Relaxed surfaces of Co2V2O7 (P21/c)

Miller indices refer to the conventional cell with roughly a = 6.6 Å, b = 8.4 Å, c = 9.5 Å, beta = 100.3°. A slab's termination, or an adsorbate's site, needn't be the most stable one. Unless it was free, the lattice is the bulk crystal's, which may come from another functional.

A (010) slab with OH added as an adsorbate (Co8HO29V8, net moment 3 μB), relaxed in r2SCAN+U with the first 11 atoms held:
46
Lattice="6.6103 0 0 1.7448 9.3156 0 0 0 25.0033" pbc="T T F"
O 2.695 3.439 5.692
V 2.996 3.488 7.241
O 4.709 3.633 7.606
O 2.802 1.772 7.991
O 6.103 6.441 7.984
O 6.99 9.045 8.039
O 1.831 4.487 8.071
Co 6.394 4.48 8.182
Co 4.946 1.669 8.272
O 6.779 2.32 8.583
V 6.787 7.64 8.91
V 1.597 1.806 9.316
O 1.655 7.047 9.609
O 1.371 0.324 10.119
Co 1.911 5.02 10.108
O 3.89 5.546 10.134
Co 3.55 7.583 10.134
O 4.666 1.394 10.249
O 6.498 4.656 10.227
O 5.574 8.131 10.258
O 2.132 3.002 10.416
V 5.103 4.908 11.184
V 4.247 0.256 11.352
O 2.991 7.658 12.052
O 4.689 3.458 12.246
Co 0.99 0.402 12.289
O 2.986 0.934 12.291
Co 2.666 2.952 12.346
O 5.45 6.083 12.269
O 2.305 4.999 12.399
O 7.343 9.308 12.384
O 0.772 2.427 12.831
V 2.507 6.484 13.189
V 5.917 2.954 13.585
O 7.677 6.997 13.929
Co 5.841 6.325 14.206
O 2.675 9.227 14.305
O 5.549 8.466 14.41
Co 7.371 9.034 14.426
O 5.299 1.702 14.488
O 6.096 4.368 14.459
O 3.721 6.522 14.519
V 3.958 8.302 15.084
O 7.4 8.67 16.162
H 8.258 8.893 16.553
O 3.879 8.428 16.657

A (010) slab with OH added as an adsorbate (Co8HO29V8, net moment 1 μB), relaxed in r2SCAN+U with the first 11 atoms held:
46
Lattice="6.6103 0 0 1.7448 9.3156 0 0 0 25.0033" pbc="T T F"
O 2.695 3.439 5.692
V 2.996 3.488 7.241
O 4.709 3.633 7.606
O 2.802 1.772 7.991
O 6.103 6.441 7.984
O 6.99 9.045 8.039
O 1.831 4.487 8.071
Co 6.394 4.48 8.182
Co 4.946 1.669 8.272
O 6.779 2.32 8.583
V 6.787 7.64 8.91
V 1.597 1.805 9.317
O 1.656 7.047 9.61
O 1.378 0.327 10.129
Co 1.907 5.022 10.108
O 3.891 5.552 10.138
Co 3.549 7.594 10.137
O 4.624 1.427 10.235
O 6.494 4.651 10.222
O 5.578 8.136 10.255
O 2.124 3.005 10.42
V 5.105 4.918 11.179
V 4.25 0.273 11.343
O 2.983 7.646 12.059
O 5.606 0.034 12.34
Co 1.006 0.376 12.328
O 2.994 0.931 12.325
Co 2.661 2.94 12.341
O 4.689 3.475 12.263
O 5.468 6.096 12.255
O 2.26 4.993 12.381
O 0.763 2.425 12.854
V 2.481 6.47 13.185
V 5.914 2.972 13.582
O 7.686 7.015 13.966
Co 5.854 6.332 14.184
O 2.756 9.207 14.339
O 6.127 4.38 14.441
O 5.275 1.74 14.532
O 3.701 6.449 14.504
O 5.555 8.356 14.563
Co 7.367 9.149 14.635
V 3.931 8.201 15.143
O 7.473 8.808 16.429
O 3.774 8.298 16.72
H 1.745 8.894 16.825

A (010) slab with OH added as an adsorbate (Co8HO29V8, net moment 1 μB), relaxed in r2SCAN+U with the first 11 atoms held:
46
Lattice="6.6103 0 0 1.7448 9.3156 0 0 0 25.0033" pbc="T T F"
O 2.695 3.439 5.692
V 2.996 3.488 7.241
O 4.709 3.633 7.606
O 2.802 1.772 7.991
O 6.103 6.441 7.984
O 6.99 9.045 8.039
O 1.831 4.487 8.071
Co 6.394 4.48 8.182
Co 4.946 1.669 8.272
O 6.779 2.32 8.583
V 6.787 7.64 8.91
V 1.595 1.8 9.314
O 1.654 7.051 9.609
O 1.368 0.323 10.124
Co 1.914 5.02 10.105
O 3.895 5.558 10.097
Co 3.547 7.592 10.139
O 6.5 4.663 10.224
O 4.704 1.376 10.269
O 5.581 8.136 10.266
O 2.14 2.996 10.406
V 5.095 4.924 11.162
V 4.261 0.245 11.369
O 2.981 7.67 12.057
O 4.692 3.475 12.225
O 5.423 6.107 12.244
Co 0.993 0.398 12.318
O 2.994 0.926 12.289
Co 2.673 2.946 12.334
O 2.316 4.985 12.338
O 7.334 9.302 12.451
O 0.783 2.419 12.824
V 2.505 6.457 13.164
V 5.927 2.996 13.561
O 7.681 6.928 13.899
Co 5.832 6.337 14.174
O 2.699 9.24 14.337
O 6.125 4.408 14.43
O 5.531 8.411 14.443
O 5.277 1.797 14.489
O 3.7 6.489 14.514
Co 7.345 9.077 14.455
V 3.931 8.257 15.105
O 7.419 8.728 16.169
H 8.242 9.072 16.547
O 3.848 8.376 16.681

A (010) slab with OH added as an adsorbate (Co8HO29V8, net moment 1 μB), relaxed in r2SCAN+U with the first 11 atoms held:
46
Lattice="6.6103 0 0 1.7448 9.3156 0 0 0 25.0033" pbc="T T F"
O 2.695 3.439 5.692
V 2.996 3.488 7.241
O 4.709 3.633 7.606
O 2.802 1.772 7.991
O 6.103 6.441 7.984
O 6.99 9.045 8.039
O 1.831 4.487 8.071
Co 6.394 4.48 8.182
Co 4.946 1.669 8.272
O 6.779 2.32 8.583
V 6.787 7.64 8.91
V 1.596 1.802 9.315
O 1.655 7.048 9.608
O 1.37 0.324 10.127
Co 1.908 5.021 10.106
O 3.889 5.557 10.122
Co 3.548 7.594 10.138
O 6.494 4.655 10.221
O 4.677 1.4 10.256
O 5.582 8.136 10.262
O 2.132 2.999 10.411
V 5.099 4.923 11.171
V 4.266 0.258 11.359
O 2.972 7.654 12.056
O 4.677 3.481 12.239
Co 1.002 0.391 12.314
O 2.998 0.926 12.304
Co 2.657 2.941 12.339
O 5.45 6.102 12.251
O 5.599 0 12.406
O 2.263 4.99 12.358
O 0.76 2.422 12.832
V 2.472 6.465 13.17
V 5.905 2.977 13.567
O 7.67 6.987 13.944
Co 5.829 6.325 14.184
O 2.763 9.251 14.325
O 6.108 4.384 14.441
O 5.247 1.758 14.485
O 3.681 6.464 14.498
O 5.53 8.375 14.557
Co 7.358 9.093 14.595
V 3.908 8.223 15.124
O 7.525 8.777 16.337
O 3.739 8.329 16.703
H 1.795 8.801 16.752

A (010) slab with O added as an adsorbate (Co8O29V8, net moment 2 μB), relaxed in r2SCAN+U with the first 11 atoms held:
45
Lattice="6.6103 0 0 1.7448 9.3156 0 0 0 25.0033" pbc="T T F"
O 2.695 3.439 5.692
V 2.996 3.488 7.241
O 4.709 3.633 7.606
O 2.802 1.772 7.991
O 6.103 6.441 7.984
O 6.99 9.045 8.039
O 1.831 4.487 8.071
Co 6.394 4.48 8.182
Co 4.946 1.669 8.272
O 6.779 2.32 8.583
V 6.787 7.64 8.91
V 1.596 1.801 9.315
O 1.653 7.051 9.61
O 1.371 0.324 10.126
Co 1.912 5.02 10.106
O 3.892 5.559 10.1
Co 3.546 7.592 10.138
O 6.499 4.664 10.222
O 4.698 1.381 10.267
O 5.58 8.136 10.266
O 2.139 2.996 10.409
V 5.094 4.926 11.161
V 4.26 0.247 11.365
O 2.98 7.665 12.056
O 4.686 3.477 12.219
O 5.426 6.106 12.245
Co 1.003 0.39 12.326
O 2.998 0.922 12.295
Co 2.665 2.946 12.339
O 2.299 4.988 12.345
O 7.339 9.301 12.442
O 0.776 2.415 12.824
V 2.492 6.462 13.167
V 5.917 2.99 13.554
O 7.665 6.95 13.899
Co 5.818 6.333 14.178
O 2.713 9.234 14.341
O 6.11 4.401 14.426
Co 7.344 9.085 14.438
O 5.248 1.784 14.465
O 3.683 6.478 14.513
O 5.533 8.388 14.504
V 3.914 8.241 15.141
O 7.448 8.801 16.1
O 3.828 8.324 16.712

A (010) slab with O added as an adsorbate (Co8O29V8), relaxed in r2SCAN+U with the first 11 atoms held:
45
Lattice="6.6103 0 0 1.7448 9.3156 0 0 0 25.0033" pbc="T T F"
O 2.695 3.439 5.692
V 2.996 3.488 7.241
O 4.709 3.633 7.606
O 2.802 1.772 7.991
O 6.103 6.441 7.984
O 6.99 9.045 8.039
O 1.831 4.487 8.071
Co 6.394 4.48 8.182
Co 4.946 1.669 8.272
O 6.779 2.32 8.583
V 6.787 7.64 8.91
V 1.601 1.814 9.32
O 1.651 7.046 9.613
O 1.393 0.332 10.126
Co 1.913 5.018 10.13
O 3.895 5.555 10.147
Co 3.536 7.581 10.137
O 4.559 1.441 10.221
O 6.496 4.667 10.234
O 5.556 8.127 10.239
O 2.118 2.998 10.441
V 5.108 4.924 11.202
V 4.204 0.264 11.304
O 2.992 7.681 12.053
O 4.697 3.458 12.25
Co 0.996 0.372 12.301
O 5.465 6.083 12.301
O 7.336 9.311 12.27
O 2.994 0.878 12.364
Co 2.659 2.935 12.379
O 2.323 4.988 12.395
O 0.763 2.363 12.862
V 2.514 6.487 13.189
V 5.905 2.952 13.584
O 7.67 6.989 13.889
Co 5.843 6.284 14.281
Co 7.169 9.114 14.307
O 2.608 9.107 14.39
O 5.197 1.754 14.497
O 6.118 4.346 14.466
O 3.721 6.535 14.484
O 5.707 8.149 15.142
O 1.634 0.585 15.322
V 3.986 8.177 15.484
O 3.7 7.743 16.969

A (010) slab with O added as an adsorbate (Co8O29V8, net moment 2 μB), relaxed in r2SCAN+U with the first 11 atoms held:
45
Lattice="6.6103 0 0 1.7448 9.3156 0 0 0 25.0033" pbc="T T F"
O 2.695 3.439 5.692
V 2.996 3.488 7.241
O 4.709 3.633 7.606
O 2.802 1.772 7.991
O 6.103 6.441 7.984
O 6.99 9.045 8.039
O 1.831 4.487 8.071
Co 6.394 4.48 8.182
Co 4.946 1.669 8.272
O 6.779 2.32 8.583
V 6.787 7.64 8.91
V 1.597 1.804 9.317
O 1.655 7.048 9.612
O 1.38 0.326 10.128
Co 1.908 5.022 10.106
O 3.889 5.555 10.131
Co 3.547 7.594 10.141
O 4.616 1.428 10.235
O 6.494 4.653 10.22
O 5.579 8.135 10.257
O 2.121 3.004 10.421
V 5.103 4.92 11.173
V 4.249 0.272 11.344
O 2.985 7.648 12.066
O 5.465 6.099 12.249
O 5.609 0.033 12.337
Co 1.01 0.37 12.34
O 2.994 0.927 12.331
Co 2.66 2.937 12.341
O 4.689 3.476 12.252
O 2.266 4.991 12.382
O 0.763 2.419 12.857
V 2.484 6.466 13.19
V 5.911 2.973 13.573
O 7.69 6.999 13.975
Co 5.852 6.328 14.176
O 6.124 4.38 14.435
O 2.739 9.21 14.36
O 5.256 1.748 14.517
O 3.703 6.444 14.509
O 5.559 8.352 14.58
Co 7.364 9.158 14.637
V 3.926 8.195 15.16
O 7.505 8.895 16.364
O 3.819 8.26 16.732

A (010) slab with O added as an adsorbate (Co8O29V8), relaxed in r2SCAN+U with the first 11 atoms held:
45
Lattice="6.6103 0 0 1.7448 9.3156 0 0 0 25.0033" pbc="T T F"
O 2.695 3.439 5.692
V 2.996 3.488 7.241
O 4.709 3.633 7.606
O 2.802 1.772 7.991
O 6.103 6.441 7.984
O 6.99 9.045 8.039
O 1.831 4.487 8.071
Co 6.394 4.48 8.182
Co 4.946 1.669 8.272
O 6.779 2.32 8.583
V 6.787 7.64 8.91
V 1.595 1.801 9.314
O 1.654 7.05 9.607
O 1.365 0.323 10.124
Co 1.912 5.02 10.107
O 3.891 5.558 10.101
Co 3.548 7.591 10.137
O 6.5 4.657 10.218
O 4.718 1.373 10.273
O 5.582 8.138 10.266
O 2.141 2.996 10.406
V 5.096 4.923 11.158
V 4.268 0.245 11.373
O 2.968 7.657 12.051
O 4.68 3.481 12.218
O 5.438 6.107 12.235
Co 0.992 0.395 12.302
O 2.995 0.929 12.28
Co 2.66 2.948 12.339
O 2.292 4.99 12.353
O 7.336 9.294 12.46
O 0.767 2.415 12.817
V 2.496 6.462 13.174
V 5.911 2.987 13.554
O 7.683 6.947 13.943
Co 5.833 6.328 14.165
O 2.718 9.236 14.302
O 6.11 4.397 14.426
O 5.541 8.411 14.416
O 5.233 1.787 14.462
O 3.709 6.488 14.501
Co 7.358 9.072 14.489
V 3.942 8.262 15.093
O 7.458 8.879 16.064
O 3.9 8.367 16.663

A (010) slab with O2H added as an adsorbate (Co8HO30V8, net moment 1 μB), relaxed in r2SCAN+U with the first 11 atoms held:
47
Lattice="6.6103 0 0 1.7448 9.3156 0 0 0 25.0033" pbc="T T F"
O 2.695 3.439 5.692
V 2.996 3.488 7.241
O 4.709 3.633 7.606
O 2.802 1.772 7.991
O 6.103 6.441 7.984
O 6.99 9.045 8.039
O 1.831 4.487 8.071
Co 6.394 4.48 8.182
Co 4.946 1.669 8.272
O 6.779 2.32 8.583
V 6.787 7.64 8.91
V 1.597 1.804 9.317
O 1.654 7.048 9.61
O 1.382 0.327 10.131
Co 1.908 5.019 10.109
O 3.891 5.564 10.133
Co 3.542 7.599 10.137
O 4.638 1.423 10.248
O 6.494 4.659 10.223
O 5.577 8.138 10.255
O 2.128 2.998 10.421
V 5.106 4.937 11.179
V 4.254 0.264 11.342
O 2.969 7.653 12.057
O 4.682 3.498 12.248
O 3.006 0.906 12.337
Co 2.659 2.932 12.347
O 5.466 6.119 12.258
O 5.604 0 12.361
Co 1.017 0.368 12.356
O 2.24 4.988 12.351
O 0.772 2.389 12.864
V 2.463 6.459 13.167
V 5.914 2.993 13.574
O 7.681 6.982 13.971
Co 5.848 6.315 14.196
O 2.782 9.152 14.391
O 5.222 1.814 14.5
O 6.138 4.395 14.453
O 3.687 6.413 14.481
Co 7.322 9.142 14.473
O 5.559 8.279 14.816
V 3.887 8.119 15.211
O 5.639 0.025 16.538
O 3.553 8.075 16.79
H 2.026 8.161 17.228
O 7.638 8.31 17.328

A (010) slab with O2H added as an adsorbate (Co8HO30V8, net moment 3 μB), relaxed in r2SCAN+U with the first 11 atoms held:
47
Lattice="6.6103 0 0 1.7448 9.3156 0 0 0 25.0033" pbc="T T F"
O 2.695 3.439 5.692
V 2.996 3.488 7.241
O 4.709 3.633 7.606
O 2.802 1.772 7.991
O 6.103 6.441 7.984
O 6.99 9.045 8.039
O 1.831 4.487 8.071
Co 6.394 4.48 8.182
Co 4.946 1.669 8.272
O 6.779 2.32 8.583
V 6.787 7.64 8.91
V 1.598 1.809 9.318
O 1.655 7.047 9.612
O 1.379 0.328 10.126
Co 1.907 5.022 10.106
O 3.885 5.545 10.149
Co 3.548 7.585 10.145
O 4.645 1.411 10.236
O 6.494 4.648 10.221
O 5.574 8.135 10.256
O 2.126 3.008 10.421
V 5.106 4.903 11.186
V 4.249 0.268 11.343
O 2.985 7.646 12.066
O 5.619 0.01 12.344
Co 1.013 0.396 12.307
O 2.996 0.949 12.299
O 4.686 3.46 12.256
O 5.475 6.079 12.261
Co 2.657 2.958 12.352
O 2.282 5.005 12.433
O 0.762 2.435 12.847
V 2.496 6.492 13.216
V 5.903 2.943 13.595
O 7.676 7.029 13.988
Co 5.841 6.317 14.193
O 2.716 9.242 14.306
O 5.557 8.441 14.373
Co 7.388 9.043 14.393
O 5.273 1.68 14.492
O 6.078 4.356 14.472
O 3.725 6.51 14.523
V 3.983 8.302 15.089
O 7.413 8.703 16.175
O 4.023 8.435 16.658
O 6.226 0.43 16.903
H 5.446 0.956 17.142

A (010) slab with O2H added as an adsorbate (Co8HO30V8, net moment 1 μB), relaxed in r2SCAN+U with the first 11 atoms held:
47
Lattice="6.6103 0 0 1.7448 9.3156 0 0 0 25.0033" pbc="T T F"
O 2.695 3.439 5.692
V 2.996 3.488 7.241
O 4.709 3.633 7.606
O 2.802 1.772 7.991
O 6.103 6.441 7.984
O 6.99 9.045 8.039
O 1.831 4.487 8.071
Co 6.394 4.48 8.182
Co 4.946 1.669 8.272
O 6.779 2.32 8.583
V 6.787 7.64 8.91
V 1.597 1.803 9.319
O 1.651 7.049 9.621
O 1.381 0.326 10.131
Co 1.904 5.02 10.107
O 3.882 5.552 10.124
O 4.634 1.426 10.237
O 6.491 4.654 10.222
Co 3.542 7.593 10.159
O 5.577 8.141 10.256
O 2.123 3.002 10.422
V 5.094 4.915 11.17
V 4.255 0.272 11.338
O 2.992 7.653 12.09
O 4.689 3.479 12.249
O 5.439 6.102 12.244
O 5.621 0.023 12.341
O 3.004 0.932 12.314
Co 2.661 2.942 12.348
Co 1.027 0.378 12.361
O 2.278 4.99 12.381
O 0.775 2.404 12.872
V 2.489 6.457 13.203
V 5.915 2.987 13.588
O 7.681 6.969 13.965
Co 5.845 6.314 14.158
O 5.486 8.375 14.4
Co 7.321 9.115 14.434
O 2.743 9.2 14.416
O 5.241 1.797 14.517
O 6.125 4.399 14.457
O 3.685 6.442 14.553
V 3.951 8.201 15.137
O 7.281 8.699 16.385
O 4.098 8.369 16.734
O 4.778 0.175 17.143
H 5.646 9.009 17.225

A (010) slab with O2H added as an adsorbate (Co8HO30V8, net moment 1 μB), relaxed in r2SCAN+U with the first 11 atoms held:
47
Lattice="6.6103 0 0 1.7448 9.3156 0 0 0 25.0033" pbc="T T F"
O 2.695 3.439 5.692
V 2.996 3.488 7.241
O 4.709 3.633 7.606
O 2.802 1.772 7.991
O 6.103 6.441 7.984
O 6.99 9.045 8.039
O 1.831 4.487 8.071
Co 6.394 4.48 8.182
Co 4.946 1.669 8.272
O 6.779 2.32 8.583
V 6.787 7.64 8.91
V 1.597 1.803 9.319
O 1.651 7.05 9.62
O 1.387 0.327 10.132
Co 1.903 5.019 10.109
O 3.882 5.555 10.122
O 4.617 1.434 10.236
O 6.488 4.657 10.223
Co 3.54 7.596 10.153
O 5.577 8.141 10.256
O 2.12 3.001 10.426
V 5.093 4.923 11.169
V 4.251 0.273 11.333
O 2.996 7.656 12.086
O 5.437 6.112 12.245
O 5.622 0.025 12.326
O 3.01 0.919 12.336
Co 2.658 2.936 12.349
O 4.686 3.485 12.252
Co 1.033 0.367 12.378
O 2.26 4.99 12.364
O 0.774 2.395 12.882
V 2.475 6.457 13.189
V 5.914 2.996 13.584
O 7.671 6.982 13.948
Co 5.838 6.318 14.161
O 2.749 9.169 14.443
Co 7.326 9.151 14.427
O 5.235 1.82 14.531
O 6.135 4.405 14.453
O 3.664 6.409 14.538
O 5.506 8.318 14.583
V 3.912 8.142 15.205
O 7.14 8.785 16.513
O 3.884 8.218 16.809
O 4.521 0.317 17.049
H 5.72 9.08 17.65

A (010) slab with O2H added as an adsorbate (Co8HO30V8, net moment 3 μB), relaxed in r2SCAN+U with the first 11 atoms held:
47
Lattice="6.6103 0 0 1.7448 9.3156 0 0 0 25.0033" pbc="T T F"
O 2.695 3.439 5.692
V 2.996 3.488 7.241
O 4.709 3.633 7.606
O 2.802 1.772 7.991
O 6.103 6.441 7.984
O 6.99 9.045 8.039
O 1.831 4.487 8.071
Co 6.394 4.48 8.182
Co 4.946 1.669 8.272
O 6.779 2.32 8.583
V 6.787 7.64 8.91
V 1.598 1.81 9.32
O 1.655 7.047 9.615
O 1.381 0.329 10.13
Co 1.907 5.021 10.103
O 4.622 1.424 10.226
O 6.493 4.652 10.224
O 3.882 5.542 10.159
Co 3.547 7.585 10.152
O 5.571 8.134 10.252
O 2.122 3.012 10.424
V 5.107 4.902 11.193
V 4.244 0.274 11.333
O 2.988 7.642 12.078
O 5.621 0.018 12.311
Co 1.012 0.396 12.316
O 2.996 0.948 12.304
O 4.693 3.459 12.263
O 5.472 6.079 12.269
Co 2.666 2.955 12.353
O 2.288 5.004 12.452
O 0.773 2.431 12.852
V 2.498 6.49 13.229
V 5.915 2.937 13.602
O 7.674 7.025 13.995
Co 5.85 6.293 14.2
O 5.527 8.454 14.34
O 2.721 9.226 14.33
Co 7.359 9.034 14.401
O 5.302 1.671 14.496
O 6.089 4.35 14.485
O 3.727 6.511 14.548
V 3.988 8.298 15.087
O 7.44 8.618 16.231
O 4.122 8.48 16.669
O 5.004 0.151 17.042
H 5.853 9.064 17.102

A (010) slab with O2H added as an adsorbate (Co8HO30V8, net moment 1 μB), relaxed in r2SCAN+U with the first 11 atoms held:
47
Lattice="6.6103 0 0 1.7448 9.3156 0 0 0 25.0033" pbc="T T F"
O 2.695 3.439 5.692
V 2.996 3.488 7.241
O 4.709 3.633 7.606
O 2.802 1.772 7.991
O 6.103 6.441 7.984
O 6.99 9.045 8.039
O 1.831 4.487 8.071
Co 6.394 4.48 8.182
Co 4.946 1.669 8.272
O 6.779 2.32 8.583
V 6.787 7.64 8.91
V 1.597 1.803 9.317
O 1.652 7.049 9.614
O 1.382 0.326 10.131
Co 1.905 5.02 10.11
O 3.887 5.553 10.123
Co 3.545 7.591 10.148
O 4.635 1.426 10.241
O 6.49 4.656 10.225
O 5.578 8.14 10.257
O 2.125 2.999 10.42
V 5.095 4.92 11.175
V 4.256 0.269 11.34
O 2.98 7.654 12.071
Co 1.018 0.383 12.338
O 3.007 0.917 12.326
Co 2.66 2.936 12.346
O 4.683 3.481 12.252
O 5.436 6.107 12.252
O 5.613 0.019 12.352
O 2.26 4.988 12.356
O 0.774 2.405 12.862
V 2.469 6.457 13.177
V 5.915 2.988 13.583
O 7.667 6.976 13.941
Co 5.833 6.318 14.177
O 2.784 9.206 14.372
O 5.257 1.802 14.531
O 6.131 4.398 14.45
O 3.663 6.434 14.524
Co 7.338 9.127 14.457
O 5.524 8.321 14.633
V 3.903 8.173 15.17
O 7.425 8.819 16.431
O 3.731 8.308 16.773
O 6.427 0.265 17.214
H 2.464 9.101 17.212

A (010) slab with O2H added as an adsorbate (Co8HO30V8, net moment 1 μB), relaxed in r2SCAN+U with the first 11 atoms held:
47
Lattice="6.6103 0 0 1.7448 9.3156 0 0 0 25.0033" pbc="T T F"
O 2.695 3.439 5.692
V 2.996 3.488 7.241
O 4.709 3.633 7.606
O 2.802 1.772 7.991
O 6.103 6.441 7.984
O 6.99 9.045 8.039
O 1.831 4.487 8.071
Co 6.394 4.48 8.182
Co 4.946 1.669 8.272
O 6.779 2.32 8.583
V 6.787 7.64 8.91
V 1.597 1.803 9.317
O 1.653 7.049 9.613
O 1.384 0.327 10.132
Co 1.906 5.019 10.109
O 3.887 5.561 10.132
Co 3.542 7.597 10.144
O 4.628 1.429 10.242
O 6.491 4.661 10.224
O 5.576 8.139 10.254
O 2.126 2.999 10.42
V 5.101 4.933 11.179
V 4.253 0.267 11.338
O 2.98 7.655 12.068
O 4.683 3.494 12.25
O 5.609 0.009 12.345
O 3.008 0.907 12.339
Co 2.662 2.931 12.344
O 2.243 4.987 12.35
O 5.453 6.117 12.258
Co 1.018 0.374 12.354
O 0.776 2.395 12.863
V 2.462 6.456 13.169
V 5.918 2.994 13.576
O 7.675 6.986 13.956
Co 5.842 6.316 14.19
O 2.777 9.176 14.402
O 5.241 1.811 14.508
O 6.138 4.399 14.452
O 3.665 6.41 14.502
Co 7.326 9.13 14.471
O 5.536 8.28 14.776
V 3.876 8.127 15.204
O 7.201 9.256 16.606
O 3.589 8.174 16.794
H 2.345 8.988 17.242
O 6.375 0.189 17.516

A (010) slab with OH added as an adsorbate (Co8HO29V8, net moment 3 μB), relaxed in r2SCAN+U with the first 11 atoms held:
46
Lattice="6.6103 0 0 1.7448 9.3156 0 0 0 25.0033" pbc="T T F"
O 2.695 3.439 5.692
V 2.996 3.488 7.241
O 4.709 3.633 7.606
O 2.802 1.772 7.991
O 6.103 6.441 7.984
O 6.99 9.045 8.039
O 1.831 4.487 8.071
Co 6.394 4.48 8.182
Co 4.946 1.669 8.272
O 6.779 2.32 8.583
V 6.787 7.64 8.91
V 1.599 1.803 9.318
O 1.655 7.049 9.606
O 1.403 0.325 10.133
Co 1.922 5.021 10.116
O 4.56 1.434 10.211
O 3.906 5.574 10.177
Co 3.529 7.597 10.153
O 6.503 4.713 10.256
O 5.564 8.12 10.25
O 2.117 3.002 10.421
V 5.124 4.97 11.232
V 4.224 0.264 11.305
O 2.969 7.619 12.077
O 5.632 0.012 12.236
O 4.707 3.469 12.22
O 3.013 0.908 12.349
Co 2.671 2.92 12.338
Co 1.046 0.324 12.381
O 2.278 4.95 12.358
O 5.442 6.109 12.382
O 0.779 2.368 12.863
V 2.435 6.422 13.183
V 5.922 2.974 13.55
O 7.581 6.902 13.875
Co 5.803 6.305 14.322
Co 7.241 9.104 14.268
O 6.122 4.425 14.367
O 2.659 9.078 14.405
O 5.244 1.783 14.489
O 3.605 6.367 14.544
O 5.492 8.263 14.481
V 3.874 8.113 15.204
O 5.97 6.384 16.091
H 6.108 5.476 16.393
O 3.745 8.318 16.758

A (010) slab with OH added as an adsorbate (Co8HO29V8, net moment 1 μB), relaxed in r2SCAN+U with the first 11 atoms held:
46
Lattice="6.6103 0 0 1.7448 9.3156 0 0 0 25.0033" pbc="T T F"
O 2.695 3.439 5.692
V 2.996 3.488 7.241
O 4.709 3.633 7.606
O 2.802 1.772 7.991
O 6.103 6.441 7.984
O 6.99 9.045 8.039
O 1.831 4.487 8.071
Co 6.394 4.48 8.182
Co 4.946 1.669 8.272
O 6.779 2.32 8.583
V 6.787 7.64 8.91
V 1.601 1.806 9.317
O 1.656 7.047 9.605
O 1.408 0.323 10.124
Co 1.916 5.022 10.125
Co 3.53 7.595 10.14
O 4.551 1.435 10.204
O 3.903 5.57 10.199
O 5.56 8.107 10.246
O 6.498 4.724 10.272
O 2.119 3.006 10.419
V 4.217 0.258 11.294
V 5.119 4.967 11.254
O 2.982 7.623 12.066
O 5.621 0.001 12.223
O 4.694 3.464 12.215
Co 2.666 2.915 12.339
Co 1.04 0.319 12.358
O 3.018 0.892 12.351
O 2.264 4.957 12.379
O 5.423 6.08 12.442
O 0.782 2.32 12.807
V 2.433 6.444 13.18
V 5.929 2.915 13.517
O 7.578 6.969 13.851
Co 7.221 9.118 14.265
O 6.218 4.305 14.365
Co 5.83 6.288 14.43
O 2.638 9.135 14.391
O 5.223 1.76 14.482
O 3.572 6.421 14.551
O 5.483 8.334 14.674
V 3.822 8.168 15.223
O 5.943 6.161 16.211
H 5.956 5.251 16.535
O 3.619 8.269 16.783

A (010) slab with O added as an adsorbate (Co8O29V8, net moment 2 μB), relaxed in r2SCAN+U with the first 11 atoms held:
45
Lattice="6.6103 0 0 1.7448 9.3156 0 0 0 25.0033" pbc="T T F"
O 2.695 3.439 5.692
V 2.996 3.488 7.241
O 4.709 3.633 7.606
O 2.802 1.772 7.991
O 6.103 6.441 7.984
O 6.99 9.045 8.039
O 1.831 4.487 8.071
Co 6.394 4.48 8.182
Co 4.946 1.669 8.272
O 6.779 2.32 8.583
V 6.787 7.64 8.91
V 1.599 1.805 9.321
O 1.655 7.045 9.604
O 1.404 0.327 10.132
Co 1.918 5.021 10.113
O 4.574 1.443 10.217
O 6.499 4.679 10.232
O 3.904 5.576 10.183
Co 3.527 7.602 10.165
O 5.57 8.133 10.255
O 2.116 3.004 10.428
V 5.134 4.961 11.215
V 4.235 0.275 11.313
O 2.921 7.614 12.075
O 4.702 3.488 12.229
O 5.642 0.029 12.255
O 3.012 0.919 12.345
Co 2.662 2.936 12.348
O 5.516 6.125 12.321
Co 1.06 0.317 12.424
O 2.24 4.98 12.367
O 0.786 2.392 12.911
V 2.394 6.439 13.209
V 5.918 3.007 13.579
O 7.544 6.878 13.981
Co 5.704 6.369 14.233
Co 7.29 9.131 14.286
O 6.056 4.476 14.373
O 5.495 8.367 14.442
O 2.701 8.961 14.435
O 5.258 1.803 14.516
O 3.667 6.335 14.469
V 3.957 8.08 15.318
O 5.603 6.666 15.972
O 3.785 8.491 16.828

A (010) slab with O added as an adsorbate (Co8O29V8, net moment 4 μB), relaxed in r2SCAN+U with the first 11 atoms held:
45
Lattice="6.6103 0 0 1.7448 9.3156 0 0 0 25.0033" pbc="T T F"
O 2.695 3.439 5.692
V 2.996 3.488 7.241
O 4.709 3.633 7.606
O 2.802 1.772 7.991
O 6.103 6.441 7.984
O 6.99 9.045 8.039
O 1.831 4.487 8.071
Co 6.394 4.48 8.182
Co 4.946 1.669 8.272
O 6.779 2.32 8.583
V 6.787 7.64 8.91
V 1.599 1.806 9.323
O 1.655 7.045 9.604
O 1.403 0.329 10.136
Co 1.922 5.022 10.109
O 4.578 1.443 10.215
O 6.504 4.681 10.227
O 3.903 5.581 10.189
Co 3.524 7.603 10.175
O 5.57 8.136 10.255
O 2.115 3.008 10.428
V 5.141 4.968 11.216
V 4.239 0.277 11.313
O 2.903 7.602 12.083
O 4.707 3.493 12.224
O 5.649 0.032 12.252
O 3.014 0.924 12.341
Co 2.666 2.937 12.349
O 5.536 6.134 12.313
Co 1.065 0.312 12.43
O 2.25 4.977 12.385
O 0.79 2.396 12.914
V 2.397 6.43 13.23
V 5.92 3.014 13.578
O 7.541 6.84 14.022
Co 5.706 6.383 14.224
Co 7.301 9.137 14.281
O 6.044 4.488 14.361
O 5.504 8.354 14.371
O 2.704 8.94 14.438
O 5.259 1.807 14.514
O 3.708 6.328 14.462
V 4.005 8.094 15.303
O 5.583 6.631 15.971
O 3.911 8.583 16.796
